Relaxed structures: C2/c BiO2(11-1) on I4/mmm CaO2(001)

1 cell of BiO2(11-1) on 4 of CaO2(001), with [1-10] along [100]; the film is strained by +0.0% and −4.0% in the plane and +1.4% along its normal. The learned potential PET-MAD placed the film on the substrate, for up to three pairs of terminations. DFT then relaxed up to 6 Å on each side of the interface, with the rest of the substrate held and the rest of the film rigid, and the same atoms of each slab alone.

The interface (20 Bi, 24 Ca and 88 O atoms), relaxed in r2SCAN+rVV10:
132
Lattice="-6.5462 0 0 -3.2731 -6.5462 0 0 0 53.76" pbc="T T F"
O -6.549 -3.282 7.218
O -3.276 -3.282 7.218
O -6.549 -0.009 7.218
O -3.276 -0.009 7.218
Ca -8.185 -4.917 8.04
Ca -4.912 -4.917 8.04
Ca -4.912 -1.644 8.04
Ca -1.639 -1.644 8.04
O -6.546 -3.279 8.727
O -3.273 -3.279 8.727
O -6.547 -0.006 8.727
O -3.273 -0.006 8.727
O -8.197 -4.905 10.58
O -4.924 -4.905 10.58
O -4.924 -1.632 10.58
O -1.651 -1.632 10.58
Ca -6.556 -6.545 11.342
Ca -3.283 -6.545 11.342
Ca -6.556 -3.272 11.342
Ca -3.283 -3.272 11.342
O -8.183 -4.91 12.077
O -4.91 -4.91 12.077
O -4.91 -1.637 12.077
O -1.637 -1.637 12.077
O -6.546 -3.273 13.891
O -3.273 -3.273 13.891
O -3.273 0 13.891
O 0 0 13.891
Ca -8.183 -4.91 14.643
Ca -4.91 -4.91 14.643
Ca -4.91 -1.637 14.643
Ca -1.637 -1.637 14.643
O -6.546 -3.273 15.394
O -3.273 -3.273 15.394
O -3.273 0 15.394
O 0 0 15.394
O -8.183 -4.91 17.208
O -4.91 -4.91 17.208
O -4.91 -1.637 17.208
O -1.637 -1.637 17.208
Ca -6.546 -3.273 17.959
Ca -3.273 -3.273 17.959
Ca -3.273 0 17.959
Ca 0 0 17.959
O -8.183 -4.91 18.711
O -4.91 -4.91 18.711
O -4.91 -1.637 18.711
O -1.637 -1.637 18.711
O -6.546 -3.273 20.525
O -3.273 -3.273 20.525
O -3.273 0 20.525
O 0 0 20.525
Ca -8.174 -4.947 21.15
Ca -1.617 -1.642 21.188
Ca -4.923 -4.933 21.364
Ca -4.971 -1.659 21.435
O -3.294 -6.54 22.027
O -6.599 -3.323 22.021
O -3.207 -3.317 21.996
O -3.289 -0.072 22.019
O -5.161 -4.615 23.839
O -4.772 -1.446 23.909
O -1.44 -1.62 24.08
Ca -3.294 -3.242 24.214
O -8.262 -4.965 24.254
Ca -6.42 -6.516 24.516
Ca -6.664 -3.398 25.137
O -4.687 -5.03 25.194
Ca -6.401 -0.198 25.21
O -4.864 -1.92 25.328
O -1.823 -1.77 25.534
O -8.04 -5.177 25.73
O -5.865 -3.424 27.308
Bi -3.696 -3.866 27.416
O -3.8 -5.991 27.634
O -6.488 -5.78 28.991
O -1.988 -3.745 29.037
Bi -6.509 -3.667 29.226
Bi -1.438 -0.221 29.334
O -4.427 -3.765 29.466
O -6.461 -1.579 29.593
O -2.865 -1.421 30.306
O -4.057 -5.905 31.069
Bi -2.981 -3.442 31.089
Bi -4.595 -0.204 31.136
O -6.874 -4.175 31.276
O -4.756 -2.228 31.896
O -1.293 -1.988 32.686
O -6.574 -6.532 32.9
Bi -6.182 -3.213 33.049
Bi -4.539 -6.49 33.094
O -9.054 -6.447 33.169
O -4.53 -4.435 33.433
O -7.606 -4.235 34.188
O -5.585 -2.23 34.838
Bi -7.763 -6.289 34.916
Bi -2.773 -3.01 35.005
O -1.689 -0.519 35.084
O -2.933 -5.066 35.73
O -6.014 -4.864 36.493
O -1.484 -2.857 36.754
Bi -4.355 -6.08 36.871
Bi -5.99 -2.807 36.872
O -3.951 -2.764 36.99
O -5.972 -0.752 37.254
O -2.503 -0.552 38.01
O -3.755 -5.093 38.659
Bi -2.659 -2.606 38.737
Bi -7.489 -5.874 38.826
O -6.404 -3.382 38.905
O -4.376 -1.383 39.551
O -0.91 -1.181 40.315
O -6.2 -5.72 40.575
Bi -4.16 -5.671 40.694
Bi -5.798 -2.397 40.692
O -8.667 -5.627 40.811
O -4.143 -3.624 41.096
O -7.242 -3.379 41.846
O -5.139 -1.436 42.505
Bi -7.382 -5.417 42.594
O -4.635 -6.298 42.693
Bi -2.452 -2.177 42.666
O -2.573 -4.213 43.411
O -5.511 -4.031 44.129
O -1.031 -1.9 44.32
Bi -3.978 -5.392 44.402
Bi -5.481 -1.954 44.572
O -8.735 -6.376 44.736
O -3.448 -1.924 44.758
O -4.88 -6.154 46.072
Bi -1.715 -1.694 46.34
O -6.163 -2.13 46.498

The strained slab of C2/c BiO2(11-1) alone (20 Bi and 40 O atoms), relaxed in r2SCAN+rVV10:
60
Lattice="-6.5462 0 0 -3.2731 -6.5462 0 0 0 33.6" pbc="T T F"
O -5.828 -3.533 7.174
Bi -3.733 -3.958 7.346
O -3.835 -6.028 7.627
O -1.993 -3.712 8.922
O -6.505 -5.8 8.973
Bi -6.508 -3.681 9.1
Bi -1.45 -0.25 9.3
O -4.412 -3.729 9.37
O -6.468 -1.609 9.534
O -2.868 -1.434 10.267
O -4.065 -5.902 11.01
Bi -2.971 -3.459 11.008
Bi -4.601 -0.217 11.072
O -6.882 -4.158 11.177
O -4.737 -2.242 11.846
O -1.302 -1.996 12.623
O -6.579 -6.521 12.83
Bi -4.545 -6.497 13.031
Bi -6.188 -3.227 12.967
O -9.06 -6.457 13.101
O -4.536 -4.445 13.366
O -7.612 -4.246 14.121
Bi -7.769 -6.3 14.849
O -5.591 -2.24 14.771
Bi -2.78 -3.021 14.938
O -1.695 -0.529 15.017
O -2.939 -5.076 15.663
O -6.02 -4.875 16.426
O -1.49 -2.867 16.687
Bi -4.361 -6.091 16.804
Bi -5.996 -2.818 16.805
O -3.957 -2.774 16.923
O -5.979 -0.762 17.187
O -2.509 -0.563 17.942
O -3.761 -5.104 18.592
Bi -2.666 -2.617 18.67
Bi -7.496 -5.884 18.759
O -6.411 -3.392 18.838
O -4.382 -1.393 19.484
O -0.916 -1.192 20.247
O -6.206 -5.73 20.508
Bi -4.166 -5.681 20.626
Bi -5.804 -2.408 20.625
O -8.673 -5.638 20.744
O -4.149 -3.635 21.029
O -7.249 -3.39 21.779
O -5.145 -1.446 22.438
Bi -7.388 -5.427 22.527
O -4.641 -6.309 22.626
Bi -2.458 -2.188 22.599
O -2.579 -4.223 23.344
O -5.517 -4.042 24.062
Bi -3.984 -5.403 24.335
O -1.038 -1.911 24.253
Bi -5.487 -1.964 24.505
O -8.741 -6.386 24.669
O -3.454 -1.935 24.69
O -4.886 -6.165 26.005
Bi -1.721 -1.705 26.273
O -6.169 -2.141 26.431
